Relaxed surfaces of Pr3Zn4Ca3Li2 (P4/mmm)

Miller indices refer to the conventional cell with roughly a = 3.7 Å, c = 23.5 Å. A slab's termination, or an adsorbate's site, needn't be the most stable one. Unless it was free, the lattice is the bulk crystal's, which may come from another functional.

A (001) slab (3 Ca, 2 Li, 3 Pr and 4 Zn atoms, net moment 0.3 μB), relaxed in r2SCAN with the first 7 atoms held:
12
Lattice="3.7351 0 0 0 3.7351 0 0 0 36.6311" pbc="T T F"
Li 1.868 1.868 12.075
Ca 0 0 14.293
Zn 1.868 1.868 16.075
Pr 0 0 17.914
Zn 1.868 1.868 19.75
Pr 0 0 21.572
Zn 1.868 1.868 23.394
Li 1.868 1.868 7.499
Ca 0 0 9.901
Pr 0 0 25.225
Zn 1.868 1.868 27.132
Ca 0 0 28.824

A (001) slab (3 Ca, 2 Li, 3 Pr and 4 Zn atoms, net moment 0.3 μB), relaxed in r2SCAN with the first 7 atoms held:
12
Lattice="3.7351 0 0 0 3.7351 0 0 0 36.7018" pbc="T T F"
Ca 0 0 12.145
Zn 1.868 1.868 13.927
Pr 0 0 15.767
Zn 1.868 1.868 17.603
Pr 0 0 19.425
Zn 1.868 1.868 21.246
Pr 0 0 23.083
Ca 0 0 7.82
Li 1.868 1.868 9.907
Zn 1.868 1.868 24.891
Ca 0 0 26.694
Li 1.868 1.868 29.168
